Relaxed point defects in Zr3AlC (Cmcm)

Each is one defect in a periodic cell, named by the atoms that it adds and removes. Nearby atoms may have rearranged, and its site needn't be the most stable one. Unless it was free, the lattice is the bulk crystal's, which may come from another functional.

Sn in place of one Zr atom (Al12C12SnZr35), relaxed in r2SCAN:
60
Lattice="-10.2271 0 0 5.1135 5.8357 9.1504 0 23.343 18.3009" pbc="T T T"
C -6.851 0.009 0.009
C -3.376 0.009 0.009
Al -5.114 2.89 2.288
Zr -6.842 4.332 4.168
Zr -3.386 4.332 4.168
Zr 0 4.393 4.236
Zr -5.114 5.271 6.792
Zr -1.686 5.342 6.864
Zr 1.686 5.342 6.864
Al -8.476 8.76 6.87
Al -1.751 8.76 6.87
Zr -6.786 7.317 8.769
Zr -3.442 7.317 8.769
Zr 0 7.34 8.764
C -5.114 5.794 9.022
C 0 11.659 9.172
Zr -5.114 10.229 9.49
Zr -1.728 10.168 9.557
Zr 1.728 10.168 9.557
Al -3.517 8.769 11.438
Al 3.517 8.769 11.438
Zr -6.836 12.204 11.438
Zr -3.391 12.204 11.438
Zr 0 12.179 11.438
Al -5.114 14.518 11.438
Al -8.544 14.583 11.438
Al -1.683 14.583 11.438
Zr 0 16.046 13.326
Zr -6.81 16.001 13.351
Zr -3.417 16.001 13.351
C -3.4 11.69 13.727
C 0 11.659 13.704
C 3.4 11.69 13.727
C -5.114 17.466 13.854
Zr -5.114 13.197 14.115
Zr -1.696 13.163 14.106
Zr 1.696 13.163 14.106
Al 0 14.613 16.006
Zr -1.686 17.013 16.012
Zr 1.686 17.013 16.012
Zr -5.114 16.943 16.084
Zr -6.81 18.998 17.92
Zr -3.417 18.998 17.92
Zr 0 19.033 17.912
C -1.714 17.526 18.3
C 1.714 17.526 18.3
Zr -1.696 21.837 18.676
Zr 1.696 21.837 18.676
Zr -5.114 21.882 18.7
Sn 0 23.71 20.588
Zr -6.827 23.879 20.588
Zr -3.401 23.879 20.588
C -3.376 23.352 22.867
C 3.376 23.352 22.867
Zr -5.114 24.848 23.262
Zr -1.672 24.824 23.258
Zr 1.672 24.824 23.258
Al -3.362 26.267 25.157
Al 0 26.284 25.171
Al 3.362 26.267 25.157

Sn in place of one Al atom (Al11C12SnZr36), relaxed in r2SCAN:
60
Lattice="-10.2271 0 0 5.1135 5.8357 9.1504 0 23.343 18.3009" pbc="T T T"
Al -8.521 2.909 2.288
Al -5.114 2.914 2.288
Al -1.707 2.909 2.288
Zr -6.816 4.337 4.198
Zr -3.411 4.337 4.198
Zr 0 4.343 4.189
C -5.114 5.825 4.583
Zr -5.114 5.312 6.869
Zr -1.703 5.325 6.861
Zr 1.703 5.325 6.861
Zr -6.815 7.332 8.765
Zr -3.412 7.332 8.765
Zr 0 7.339 8.761
C -1.7 5.851 9.146
C 1.7 5.851 9.146
C 0 11.661 9.143
C -6.819 11.672 9.152
C -3.408 11.672 9.152
Zr -5.114 10.178 9.537
Zr -1.703 10.173 9.528
Zr 1.703 10.173 9.528
Zr -6.86 12.154 11.438
Zr -3.367 12.154 11.438
Zr 0 12.151 11.438
Al -8.592 14.574 11.438
Sn -5.114 14.567 11.438
Al -1.635 14.574 11.438
Zr -6.848 16.029 13.357
Zr -3.379 16.029 13.357
Zr 0 16.029 13.354
C -3.408 11.672 13.724
C 3.408 11.672 13.724
Zr -5.114 13.147 14.133
Zr -1.694 13.156 14.114
Zr 1.694 13.156 14.114
Al -3.4 14.6 16.005
Al 0 14.606 16.016
Al 3.4 14.6 16.005
Zr -5.114 16.983 16.008
Zr -1.703 16.996 16.015
Zr 1.703 16.996 16.015
Al -8.513 20.436 16.022
Al -1.714 20.436 16.022
Zr -6.808 18.992 17.913
Zr -3.419 18.992 17.913
Zr 0 18.983 17.894
C 0 23.339 18.305
Zr -8.492 21.865 18.67
Zr -5.114 21.865 18.672
Zr -1.735 21.865 18.67
Zr -6.813 23.869 20.588
Zr -3.414 23.869 20.588
Zr 0 23.87 20.588
C 0 23.339 22.872
C -3.414 23.358 22.881
C 3.414 23.358 22.881
Zr -5.114 24.846 23.266
Zr -1.701 24.839 23.261
Zr 1.701 24.839 23.261
Al 0 26.277 25.161

Sn in place of one C atom (Al12C11SnZr36), relaxed in r2SCAN:
60
Lattice="-10.2271 0 0 5.1135 5.8357 9.1504 0 23.343 18.3009" pbc="T T T"
C -6.761 0 0
C -3.466 0 0
Sn 0 0 0
Al -8.507 2.925 2.293
Al -5.114 2.883 2.273
Al -1.72 2.925 2.293
Zr -6.843 4.337 4.152
Zr -3.384 4.337 4.152
Zr 0 4.321 4.188
Zr -5.114 5.201 6.56
Zr -1.709 5.304 6.846
Zr 1.709 5.304 6.846
Al -5.114 8.704 6.891
Zr 0 7.33 8.721
Zr -3.11 7.517 8.716
Zr 3.11 7.517 8.716
C -6.807 11.671 9.15
C -3.42 11.671 9.15
C 0 11.671 9.15
Zr -1.71 10.191 9.536
Zr 1.71 10.191 9.536
Zr -5.114 10.171 9.553
Zr 0 12.137 11.411
Zr -6.801 12.217 11.43
Zr -3.427 12.217 11.43
Al -8.616 14.512 11.515
Al -1.611 14.512 11.515
Zr -6.835 16.026 13.34
Zr -3.393 16.026 13.34
Zr 0 16.043 13.36
C 0 11.687 13.617
C -3.416 11.672 13.711
C 3.416 11.672 13.711
C -8.53 17.507 13.741
C -1.697 17.507 13.741
C -5.114 17.492 13.834
Zr -5.114 13.136 14.091
Zr -1.721 13.153 14.111
Zr 1.721 13.153 14.111
Al -3.503 14.667 15.936
Al 3.503 14.667 15.936
Zr -5.114 17.041 16.04
Zr -1.687 16.962 16.022
Zr 1.687 16.962 16.022
Al -8.507 20.418 16.008
Al -1.72 20.418 16.008
Zr -6.823 18.988 17.915
Zr -3.404 18.988 17.915
Zr 0 19.008 17.899
Zr -8.224 21.661 18.735
Zr -2.004 21.661 18.735
Zr -5.114 21.849 18.73
Al 0 20.475 20.56
Zr -6.823 23.875 20.605
Zr -3.404 23.875 20.605
Zr 0 23.978 20.891
Zr -1.73 24.842 23.3
Zr 1.73 24.842 23.3
Zr -5.114 24.858 23.263
Al 0 26.296 25.179
